Relaxed structures from a DFT study of a regular O atom near the interface of amorphous Al2O3 on amorphous InGaZnO4

They can include metastable forms and reference structures, such as a clean host or a free molecule. Learned potentials proposed many of the starting structures, and made any amorphous part.

A reaction's end (Al52Ga20HIn20O158Zn20, charge +1), relaxed in r2SCAN:
271
Lattice="11 0 0 0 11 0 0 0 25.6374" pbc="T T T"
O 7.582 9.487 0.225
O 0.287 9.921 0.244
Ga 8.302 3.76 0.32
In 2.578 3.954 0.502
Zn 6.962 0.26 0.693
Zn 3.561 0.543 0.69
O 5.706 7.187 0.651
Ga 5.698 5.304 1.081
O 8.971 5.337 1.097
In 3.582 7.517 1.084
O 1.397 7.724 1.141
In 9.418 9.093 1.057
O 5.86 3.236 1.178
In 10.953 6.149 1.179
O 3.844 5.389 1.327
O 3.094 2.208 1.647
O 9.09 2.669 1.611
Zn 10.993 2.899 1.647
O 3.346 9.816 1.602
O 0.416 0.975 1.748
Zn 1.469 9.645 1.849
O 0.934 4.478 2.187
O 5.826 0.291 2.356
O 9.641 7.55 2.543
O 8.791 10.612 2.458
Ga 5.793 2.124 2.575
O 6.395 5.564 2.869
Zn 8.446 5.821 2.954
Ga 10.365 0.311 3.086
O 4.296 7.703 3.095
Ga 2.841 2.03 3.442
Zn 8.85 2.888 3.509
O 0.394 9.734 3.5
In 4.271 9.884 3.497
O 1.041 6.721 3.72
O 7.156 2.101 3.825
O 4.592 2.694 3.892
Zn 4.978 4.705 3.968
Ga 1.331 4.878 3.98
Ga 10.727 7.99 3.984
In 7.372 10.926 4.123
O 2.909 0.369 4.173
O 9.352 4.561 4.261
Zn 2.864 7.127 4.269
In 6.031 7.329 4.295
O 1.629 3.011 4.365
O 10.098 1.472 4.487
O 6.021 9.395 4.476
O 3.198 5.197 4.574
O 7.926 6.907 5.007
Zn 1.594 10.2 5.035
O 2.946 8.839 5.132
Ga 5.719 2.433 5.495
O 6.162 4.246 5.531
O 8.753 10.061 5.479
Zn 0.118 2.951 5.655
O 10.652 8.136 5.789
O 6.595 0.906 5.94
O 0.841 4.905 5.909
In 8.266 4.999 5.959
O 5.056 6.831 6.129
In 2.788 4.055 6.386
In 9.754 0.546 6.477
O 4.142 2.34 6.585
In 8.655 8.243 6.596
Zn 0.273 6.531 6.737
O 0.81 10.755 6.728
In 3.86 8.287 6.934
O 9.724 2.625 7.032
Zn 2.739 0.932 7.076
O 1.495 2.519 7.169
O 4.141 10.396 7.304
Zn 5.638 5.385 7.356
O 9.388 6.307 7.393
O 1.731 7.675 7.611
In 6.337 10.819 7.65
O 7.417 4.426 7.79
O 7.027 8.821 7.807
Ga 0.79 9.283 7.87
O 8.42 0.417 8.146
O 3.989 4.514 8.05
In 8.075 2.553 8.496
Ga 4.395 2.708 8.543
O 6.062 1.869 8.625
O 10.098 9.05 8.619
In 0.242 3.051 8.776
Zn 8.514 5.519 9.018
O 4.175 8.322 9.048
O 3.31 1.169 9.109
Ga 3.846 10.219 9.205
O 5.922 6.104 9.257
O 1.928 9.77 9.326
O 10.91 1.157 9.606
O 9.432 3.814 9.628
Zn 2.234 7.611 9.578
In 6.286 8.135 9.643
O 5.657 10.383 9.842
O 1.691 3.893 9.993
In 9.334 10.922 9.987
Zn 1.621 0.521 10.096
Ga 9.97 7.896 10.122
O 8.301 7.06 10.229
Ga 4.671 5.269 10.298
O 4.544 3.397 10.38
O 0.477 6.929 10.38
Zn 6.091 1.264 10.51
O 8.037 1.51 10.601
O 3.186 6.394 10.748
Ga 2.872 2.994 11.17
O 9.729 9.361 11.294
In 1.228 5.334 11.582
O 2.191 1.381 11.692
In 9.24 2.859 11.653
O 3.361 9.338 11.798
Zn 7.512 6.248 11.948
O 5.426 5.914 11.994
Ga 4.206 7.487 11.96
O 5.881 8.473 11.969
O 5.189 1.187 12.213
O 10.976 3.697 12.237
Zn 5.008 10.287 12.28
O 8.108 4.492 12.374
O 2.846 4.215 12.522
O 10.124 1.087 12.751
Ga 0.952 1.265 13.027
Ga 9.785 8.915 13.083
O 8.289 7.725 13.213
Ga 2.287 9.127 13.311
Zn 4.35 4.897 13.415
O 0.544 8.28 13.402
Ga 5.997 2.071 13.515
O 3.256 7.358 13.504
O 0.645 5.605 13.649
Ga 6.681 8.43 13.754
O 7.791 2.168 13.861
O 1.528 10.755 13.918
O 5.873 3.811 13.985
Al 0.076 3.996 14.017
Al 7.782 4.066 14.05
O 6.254 10.206 14.065
O 0.997 2.517 14.333
Al 0.658 6.993 14.634
O 9.482 9.919 14.573
In 9.38 1.044 14.774
O 9.462 3.842 14.819
O 7.451 5.572 15.028
O 3.128 9.246 15.098
O 5.74 7.614 15.226
O 4.126 5.697 15.329
Al 3.646 7.519 15.317
O 5.623 1.589 15.554
O 10.209 7.237 15.593
O 1.975 6.801 15.749
Al 1.955 10.44 15.66
Al 6.3 10.831 15.69
H 6.467 2.047 15.801
O 3.054 3.418 15.821
Al 5.823 5.731 15.828
Al 8.649 6.486 16.029
Al 9.831 8.976 16.047
Al 1.396 2.513 16.085
O 0.667 4.267 16.116
Al 2.424 5.074 16.073
O 7.9 0.265 16.259
O 2.286 1.009 16.31
O 10.533 1.878 16.444
O 8.187 8.243 16.35
O 0.462 9.681 16.379
Al 4.519 2.88 16.542
Al 9.856 3.597 16.64
O 5.731 4.139 16.791
O 5.54 9.742 16.804
Al 6.523 8.203 16.956
O 7.993 2.776 17.172
O 8.925 5.13 17.169
O 3.978 7.66 17.293
O 6.663 6.389 17.371
Al 7.292 4.331 17.621
O 2.731 10.157 17.695
Al 7.918 1.137 17.811
O 2.545 5.208 17.848
Al 4.192 9.305 17.862
O 4.276 1.958 17.977
O 1.532 2.58 18.067
Al 0.982 9.579 18.096
Al 2.617 1.038 18.176
Al 2.752 6.873 18.342
O 10.284 3.496 18.488
O 6.479 0.529 18.644
Al 1.17 4.311 18.636
O 1.382 7.938 18.555
O 10.199 9.094 18.585
Al 10.889 1.8 18.687
O 6.763 8.498 18.723
O 0.882 0.215 18.837
O 9.336 0.82 18.787
O 0.12 5.734 18.875
Al 9.465 5.032 19.232
Al 7.22 6.785 19.162
O 7.486 4.724 19.331
O 8.955 6.821 19.33
Al 10.706 7.427 19.279
Al 5.118 1.499 19.508
O 4.56 9.335 19.637
Al 9.486 10.296 19.682
Al 6.386 9.958 19.813
O 3.338 0.864 19.907
O 3.472 6.738 19.955
O 1.885 4.248 20.343
O 5.96 6.376 20.347
O 0.458 1.924 20.465
O 6.001 2.791 20.465
O 7.996 10.183 20.527
Al 0.986 0.202 20.739
Al 6.161 4.613 20.799
Al 4.859 7.752 20.756
O 2.059 9.746 20.847
O 5.575 0.34 20.892
O 9.789 4.698 20.956
O 0.118 7.464 21.005
Al 3.756 10.439 20.976
Al 2.961 5.474 21.069
O 10.452 10.381 21.104
Al 1.313 3.01 21.491
O 6.22 8.767 21.458
O 4.388 4.566 21.633
Al 6.611 1.65 21.839
Al 0.072 5.78 21.834
Al 1.664 8.173 21.784
O 3.63 8.275 22.008
O 1.847 6.29 22.168
Al 7.597 9.614 22.156
O 8.276 2.34 22.262
O 7.197 4.857 22.304
Al 8.878 4.196 22.403
O 1.018 0.471 22.547
O 2.707 2.46 22.504
O 0.466 3.995 22.653
O 3.875 10.934 22.775
Al 4.154 3.374 22.928
Al 10.617 10.248 22.892
O 6.988 0.1 23.019
O 9.07 9.081 23.004
O 5.62 2.401 23.136
O 9.792 5.943 23.098
Al 2.483 0.864 23.324
O 0.772 8.858 23.283
O 5.031 6.443 23.577
Al 4.153 7.915 23.639
Al 6.585 5.765 23.712
Al 9.286 7.465 23.776
Al 5.355 10.833 23.763
Al 8.723 1.734 23.886
O 10.013 0.54 24.198
O 9.327 3.549 24.21
O 7.585 7.17 24.198
Al 0.111 3.95 24.345
O 5.37 9.125 24.256
O 4.068 3.486 24.693
O 2.837 8.049 24.771
O 2.159 0.544 24.982
Al 5.724 2.653 25.029
Al 1.053 8.397 25.023
O 6.699 4.612 25.096
O 5.207 0.819 25.245
O 7.514 1.96 25.188
O 1.003 5.166 25.226
O 10.274 7.669 25.24
Al 6.568 8.228 25.211
O 0.597 2.588 25.353
Al 0.455 0.754 25.516

A reaction's end (Al52Ga20HIn20O158Zn20, charge +1), relaxed in HSE06:
271
Lattice="11 0 0 0 11 0 0 0 25.6374" pbc="T T T"
O 7.578 9.467 0.222
O 0.266 9.907 0.221
Ga 8.302 3.754 0.3
In 2.586 3.956 0.487
O 5.688 7.19 0.619
Zn 6.926 0.235 0.659
Zn 3.548 0.553 0.674
In 9.409 9.075 1.043
Ga 5.686 5.311 1.061
O 8.978 5.328 1.071
In 3.575 7.52 1.061
O 1.392 7.711 1.116
O 5.845 3.233 1.167
In 10.952 6.133 1.152
O 3.835 5.399 1.29
O 3.064 2.217 1.638
O 9.085 2.683 1.607
Zn 10.993 2.888 1.612
O 3.337 9.819 1.588
O 0.394 0.957 1.72
Zn 1.459 9.647 1.815
O 0.917 4.476 2.186
O 5.819 0.294 2.33
O 9.652 7.537 2.517
O 8.798 10.573 2.468
Ga 5.806 2.118 2.56
O 6.377 5.58 2.849
Zn 8.436 5.806 2.919
Ga 10.364 0.296 3.07
O 4.289 7.71 3.068
Ga 2.847 2.027 3.434
Zn 8.85 2.869 3.509
O 0.402 9.728 3.482
In 4.263 9.886 3.467
O 1.056 6.717 3.711
O 7.157 2.073 3.814
O 4.601 2.678 3.875
Ga 10.741 7.981 3.946
Zn 4.987 4.688 3.96
Ga 1.349 4.876 3.966
O 2.908 0.361 4.147
In 7.368 10.916 4.108
O 9.302 4.559 4.255
Zn 2.875 7.123 4.253
In 6.007 7.34 4.275
O 1.648 3.013 4.367
O 6.014 9.398 4.421
O 10.114 1.46 4.473
O 3.209 5.191 4.567
O 7.886 6.916 4.993
Zn 1.597 10.188 5.023
O 2.956 8.835 5.122
Ga 5.714 2.421 5.485
O 6.162 4.23 5.518
O 8.729 10.074 5.484
Zn 0.134 2.958 5.662
O 10.621 8.127 5.742
O 6.588 0.898 5.932
O 0.855 4.912 5.893
In 8.232 5.024 5.934
O 5.059 6.855 6.121
In 2.792 4.048 6.37
In 9.761 0.539 6.455
In 8.639 8.236 6.543
O 4.152 2.339 6.581
Zn 0.27 6.549 6.706
O 0.807 10.747 6.72
In 3.857 8.302 6.918
O 9.753 2.591 7.036
Zn 2.758 0.95 7.086
O 1.508 2.532 7.179
O 4.159 10.403 7.284
Zn 5.627 5.398 7.359
O 9.377 6.325 7.358
O 1.723 7.706 7.609
In 6.369 10.821 7.639
O 7.429 4.434 7.767
O 7.063 8.83 7.804
Ga 0.812 9.317 7.905
O 3.991 4.506 8.011
O 8.441 0.429 8.136
In 8.089 2.558 8.468
Ga 4.421 2.725 8.542
O 6.088 1.884 8.636
O 10.136 9.083 8.67
In 0.257 3.025 8.789
Zn 8.543 5.524 8.989
O 4.189 8.336 9.017
O 3.34 1.179 9.116
Ga 3.878 10.236 9.169
O 5.923 6.116 9.268
O 1.972 9.793 9.336
O 10.953 1.15 9.645
O 9.433 3.793 9.603
Zn 2.255 7.624 9.57
In 6.287 8.14 9.615
O 5.688 10.372 9.793
O 1.683 3.911 9.99
In 9.373 10.912 9.954
Zn 1.669 0.526 10.151
O 8.327 7.052 10.229
Ga 9.983 7.911 10.15
Ga 4.699 5.295 10.347
O 4.537 3.434 10.368
O 0.497 6.954 10.407
Zn 6.145 1.217 10.507
O 8.086 1.478 10.605
O 3.217 6.436 10.758
Ga 2.872 3.029 11.158
O 9.729 9.376 11.317
In 9.24 2.857 11.635
In 1.252 5.366 11.581
O 2.203 1.429 11.734
O 3.356 9.358 11.864
O 5.443 5.937 12.019
Zn 7.535 6.243 11.953
Ga 4.212 7.516 11.99
O 5.874 8.495 11.984
O 5.259 1.187 12.221
O 10.959 3.749 12.173
O 8.119 4.475 12.391
Zn 4.989 10.302 12.364
O 2.861 4.264 12.492
O 10.159 1.173 12.826
Ga 0.989 1.303 13.096
Ga 9.78 8.907 13.1
O 8.28 7.732 13.216
Zn 4.352 4.915 13.438
O 0.539 8.274 13.44
Ga 2.273 9.126 13.356
Ga 6.017 2.084 13.541
O 3.264 7.356 13.531
O 0.659 5.596 13.675
Ga 6.675 8.43 13.766
O 7.799 2.187 13.923
Al 0.032 4.001 13.921
O 5.878 3.822 13.991
O 1.528 10.772 13.958
Al 7.796 4.073 14.073
O 6.246 10.202 14.098
O 1.033 2.623 14.35
O 9.479 9.917 14.583
Al 0.651 6.978 14.664
In 9.368 1.034 14.802
O 9.496 3.901 14.833
O 7.452 5.571 15.047
O 3.106 9.237 15.123
O 5.744 7.613 15.238
Al 3.642 7.513 15.34
O 4.132 5.698 15.354
O 5.628 1.593 15.572
O 10.196 7.227 15.609
Al 1.948 10.438 15.704
Al 6.298 10.834 15.717
H 6.468 2.047 15.829
Al 5.828 5.727 15.847
O 1.974 6.785 15.77
O 3.056 3.423 15.857
Al 1.385 2.529 16.119
Al 2.444 5.076 16.12
Al 8.636 6.48 16.064
Al 9.825 8.967 16.053
O 7.898 0.254 16.277
O 2.27 1.018 16.324
O 0.696 4.272 16.349
O 10.526 1.89 16.403
O 8.185 8.242 16.367
O 0.447 9.675 16.4
Al 4.518 2.879 16.572
Al 9.875 3.602 16.657
O 5.732 4.136 16.808
O 5.534 9.741 16.817
Al 6.516 8.2 16.966
O 7.982 2.76 17.175
O 8.915 5.114 17.188
O 3.976 7.667 17.302
O 6.67 6.388 17.375
Al 7.294 4.311 17.634
O 2.716 10.155 17.69
Al 7.918 1.131 17.826
O 2.594 5.219 17.885
Al 4.184 9.309 17.87
O 4.269 1.945 17.992
O 1.52 2.548 18.108
Al 0.968 9.569 18.117
Al 2.606 1.031 18.195
Al 2.759 6.883 18.363
O 10.255 3.471 18.512
Al 1.142 4.321 18.541
O 1.38 7.931 18.568
O 10.195 9.079 18.599
O 6.477 0.523 18.653
Al 10.89 1.799 18.746
O 6.747 8.485 18.732
O 9.342 0.81 18.789
O 0.872 0.199 18.862
O 0.097 5.731 18.852
Al 9.457 5.024 19.236
Al 7.212 6.773 19.168
O 7.47 4.716 19.338
O 8.944 6.81 19.335
Al 10.696 7.412 19.281
Al 5.111 1.479 19.519
O 4.554 9.332 19.639
Al 9.487 10.287 19.685
Al 6.38 9.949 19.819
O 3.341 0.836 19.912
O 3.477 6.749 19.97
O 1.854 4.263 20.313
O 5.957 6.369 20.355
O 0.451 1.902 20.502
O 5.988 2.784 20.465
O 7.994 10.174 20.519
Al 0.976 0.181 20.759
Al 6.148 4.605 20.8
Al 4.863 7.748 20.763
O 2.042 9.728 20.845
O 5.58 0.332 20.9
O 9.781 4.692 20.957
Al 2.946 5.464 21.047
O 0.111 7.443 21.002
Al 3.741 10.407 20.984
O 10.438 10.369 21.113
Al 1.314 3.028 21.467
O 6.219 8.769 21.453
O 4.37 4.553 21.624
Al 6.606 1.651 21.831
Al 0.072 5.765 21.827
Al 1.653 8.157 21.777
O 3.631 8.303 22
Al 7.595 9.617 22.149
O 1.85 6.289 22.157
O 8.263 2.342 22.252
O 7.184 4.85 22.305
Al 8.866 4.199 22.4
O 2.689 2.452 22.492
O 1.01 0.431 22.56
O 0.475 4.003 22.642
O 3.865 10.938 22.769
Al 4.143 3.357 22.912
Al 10.605 10.227 22.896
O 6.997 0.104 23.015
O 9.058 9.07 23
O 5.606 2.384 23.129
O 9.789 5.932 23.091
Al 2.47 0.859 23.316
O 0.753 8.829 23.274
O 5.035 6.468 23.547
Al 4.152 7.934 23.628
Al 6.574 5.766 23.703
Al 5.353 10.849 23.737
Al 9.284 7.454 23.764
Al 8.706 1.727 23.869
O 9.991 0.529 24.183
O 9.32 3.543 24.192
O 7.583 7.163 24.185
O 5.372 9.14 24.239
Al 0.105 3.934 24.326
O 4.061 3.479 24.675
O 2.835 8.055 24.759
O 2.145 0.541 24.973
Al 5.717 2.653 25.019
Al 1.044 8.386 25.009
O 6.686 4.617 25.092
O 5.2 0.819 25.228
O 7.506 1.967 25.175
O 1.002 5.131 25.224
O 10.267 7.656 25.23
Al 6.561 8.224 25.184
O 0.573 2.569 25.327
Al 0.435 0.742 25.491

A reaction's end (Al52Ga20HIn20O158Zn20, charge +1), relaxed in HSE06:
271
Lattice="11 0 0 0 11 0 0 0 25.6374" pbc="T T T"
O 7.567 9.465 0.22
O 0.254 9.905 0.217
Ga 8.293 3.75 0.29
In 2.577 3.956 0.481
O 5.678 7.195 0.619
Zn 6.91 0.231 0.654
Zn 3.53 0.554 0.662
In 9.398 9.074 1.038
Ga 5.678 5.315 1.051
O 8.969 5.326 1.06
In 10.943 6.132 1.139
In 3.565 7.521 1.06
O 1.381 7.71 1.113
O 5.834 3.232 1.163
O 3.827 5.399 1.287
O 3.054 2.217 1.636
O 9.074 2.685 1.606
Zn 10.985 2.89 1.605
O 3.325 9.826 1.59
O 0.381 0.957 1.712
Zn 1.447 9.647 1.81
O 0.906 4.481 2.185
O 5.816 0.295 2.335
O 9.648 7.535 2.513
O 8.789 10.569 2.471
Ga 5.798 2.119 2.557
O 6.37 5.586 2.841
Zn 8.429 5.806 2.905
Ga 10.355 0.296 3.064
O 4.276 7.717 3.069
Ga 2.842 2.03 3.432
Zn 8.844 2.872 3.506
O 0.398 9.731 3.483
In 4.249 9.894 3.468
O 1.055 6.724 3.723
O 7.147 2.079 3.819
O 4.596 2.681 3.875
Zn 4.983 4.69 3.949
Ga 10.734 7.983 3.943
Ga 1.347 4.883 3.964
In 7.356 10.919 4.109
O 2.899 0.369 4.16
O 9.296 4.566 4.246
Zn 2.871 7.132 4.268
In 5.997 7.347 4.268
O 1.645 3.022 4.362
O 5.998 9.406 4.429
O 10.108 1.462 4.467
O 3.209 5.197 4.566
O 7.875 6.928 4.986
Zn 1.585 10.189 5.032
O 2.954 8.845 5.135
Ga 5.729 2.432 5.481
O 6.162 4.245 5.509
O 8.719 10.074 5.479
Zn 0.144 2.956 5.658
O 10.613 8.136 5.74
O 0.861 4.917 5.902
In 8.227 5.037 5.921
O 6.608 0.913 5.951
O 5.057 6.871 6.123
In 9.755 0.538 6.442
In 2.804 4.059 6.371
In 8.624 8.241 6.535
O 4.173 2.355 6.587
Zn 0.272 6.561 6.7
O 0.792 10.748 6.73
In 3.868 8.324 6.928
O 9.777 2.586 7.038
Zn 2.79 0.959 7.081
O 1.529 2.526 7.17
O 9.372 6.34 7.345
O 4.166 10.423 7.297
Zn 5.633 5.415 7.356
O 1.723 7.721 7.621
In 6.381 10.841 7.667
O 7.436 4.438 7.756
O 7.078 8.846 7.83
Ga 0.818 9.33 7.926
O 4 4.521 8.014
O 8.462 0.438 8.141
In 8.104 2.567 8.457
Ga 4.435 2.739 8.55
O 6.105 1.906 8.66
O 10.152 9.103 8.717
In 0.284 3.032 8.773
Zn 8.539 5.548 8.97
O 4.197 8.361 9.028
O 3.343 1.202 9.126
Ga 3.89 10.262 9.188
O 5.942 6.135 9.26
O 1.98 9.82 9.35
O 9.458 3.82 9.571
Zn 2.272 7.633 9.574
In 6.294 8.162 9.646
O 10.939 1.212 9.75
O 5.699 10.41 9.803
O 1.693 3.932 9.986
In 9.384 10.903 9.961
Zn 1.674 0.548 10.164
Ga 10 7.919 10.192
Ga 4.721 5.307 10.343
O 8.357 7.036 10.252
O 4.542 3.448 10.372
O 0.522 6.973 10.43
Zn 6.167 1.268 10.55
O 8.117 1.486 10.613
O 3.245 6.451 10.76
Ga 2.874 3.048 11.159
O 9.736 9.382 11.361
In 9.327 2.872 11.548
In 1.278 5.388 11.599
O 2.203 1.45 11.754
Zn 7.549 6.202 11.948
O 3.387 9.38 11.886
O 5.478 5.946 12.006
Ga 4.239 7.543 11.984
O 5.906 8.499 11.954
O 0.011 3.736 12.176
O 5.34 1.21 12.271
O 8.137 4.395 12.391
Zn 5.03 10.323 12.41
O 2.875 4.279 12.498
O 10.112 1.223 12.913
Ga 0.981 1.326 13.109
Ga 9.79 8.865 13.139
O 8.295 7.689 13.224
Zn 4.354 4.974 13.432
Ga 2.279 9.126 13.357
O 3.297 7.34 13.523
O 0.557 8.258 13.455
O 0.637 5.602 13.673
Ga 5.787 2.083 13.753
Ga 6.696 8.41 13.773
O 5.894 3.868 13.944
Al 0.029 4.001 13.929
O 1.502 10.774 13.953
Al 7.785 4.126 14.079
O 6.266 10.167 14.087
O 7.68 2.196 14.374
O 1.039 2.634 14.369
O 9.495 9.841 14.649
Al 0.661 6.967 14.69
O 9.492 3.922 14.832
In 9.476 0.909 14.892
O 7.454 5.596 15.045
O 3.106 9.233 15.108
O 5.741 7.603 15.233
H 7.521 2.245 15.346
Al 3.661 7.511 15.34
O 5.282 1.434 15.429
O 4.14 5.692 15.363
O 10.22 7.202 15.659
Al 1.962 10.441 15.695
Al 6.19 10.9 15.686
O 1.997 6.77 15.769
O 3.079 3.412 15.882
Al 5.827 5.694 15.862
Al 1.418 2.544 16.134
Al 2.487 5.064 16.141
Al 8.645 6.468 16.077
Al 9.846 8.922 16.163
O 7.836 0.26 16.253
O 2.25 1.012 16.334
O 10.548 1.883 16.431
O 0.703 4.269 16.368
O 8.189 8.206 16.392
O 0.475 9.671 16.394
Al 4.568 2.747 16.493
Al 9.878 3.599 16.665
O 5.756 4.072 16.76
O 5.531 9.736 16.806
Al 6.509 8.201 16.951
O 8.034 2.749 17.159
O 8.9 5.102 17.196
O 3.969 7.671 17.302
O 6.635 6.371 17.381
Al 7.284 4.273 17.631
O 2.728 10.156 17.695
Al 7.888 1.116 17.803
O 2.591 5.225 17.903
Al 4.198 9.311 17.869
O 4.273 1.926 17.991
O 1.523 2.544 18.119
Al 0.993 9.57 18.106
Al 2.616 1.036 18.192
Al 2.755 6.89 18.364
O 10.256 3.468 18.515
Al 1.134 4.319 18.532
O 10.164 9.066 18.512
O 1.367 7.931 18.569
O 6.468 0.519 18.661
Al 10.883 1.79 18.726
O 6.731 8.479 18.724
O 9.328 0.792 18.753
O 0.081 5.728 18.838
O 0.858 0.186 18.855
Al 9.442 5.018 19.227
Al 7.192 6.765 19.152
O 7.456 4.696 19.332
O 8.926 6.805 19.326
Al 10.681 7.404 19.262
Al 5.098 1.476 19.518
O 4.55 9.332 19.642
Al 9.479 10.273 19.649
Al 6.374 9.946 19.813
O 3.325 0.836 19.922
O 3.466 6.754 19.975
O 1.833 4.266 20.313
O 5.948 6.363 20.353
O 0.432 1.891 20.492
O 5.973 2.78 20.467
O 7.994 10.161 20.504
Al 0.969 0.173 20.741
Al 6.138 4.6 20.794
Al 4.857 7.746 20.762
O 2.036 9.72 20.835
O 5.572 0.328 20.903
O 9.765 4.693 20.949
Al 2.933 5.461 21.041
O 0.097 7.442 20.984
Al 3.732 10.402 20.982
O 10.437 10.338 21.078
Al 1.295 3.022 21.455
O 6.215 8.765 21.452
O 4.356 4.551 21.624
Al 6.595 1.649 21.825
Al 0.059 5.762 21.813
Al 1.643 8.151 21.764
O 3.625 8.303 21.999
O 1.834 6.288 22.15
Al 7.591 9.616 22.138
O 8.252 2.34 22.245
O 7.172 4.845 22.302
Al 8.855 4.194 22.392
O 0.994 0.42 22.545
O 2.67 2.448 22.488
O 0.455 3.994 22.632
O 3.852 10.936 22.767
Al 4.127 3.349 22.905
Al 10.595 10.217 22.872
O 6.996 0.103 23.012
O 9.051 9.067 22.99
O 5.591 2.374 23.126
O 9.782 5.93 23.085
Al 2.452 0.853 23.304
O 0.743 8.822 23.265
O 5.027 6.472 23.553
Al 4.143 7.938 23.626
Al 6.564 5.766 23.697
Al 5.345 10.852 23.728
Al 9.276 7.451 23.756
Al 8.69 1.717 23.859
O 9.98 0.524 24.171
O 9.307 3.539 24.186
O 7.575 7.162 24.182
O 5.364 9.145 24.236
Al 0.092 3.93 24.317
O 4.05 3.475 24.67
O 2.826 8.06 24.759
O 2.128 0.539 24.962
Al 5.706 2.651 25.014
Al 1.034 8.386 25.002
O 6.675 4.617 25.088
O 5.19 0.816 25.227
O 7.495 1.965 25.17
O 0.994 5.125 25.217
O 10.258 7.654 25.224
Al 6.551 8.223 25.176
O 0.558 2.566 25.322
Al 0.418 0.739 25.48
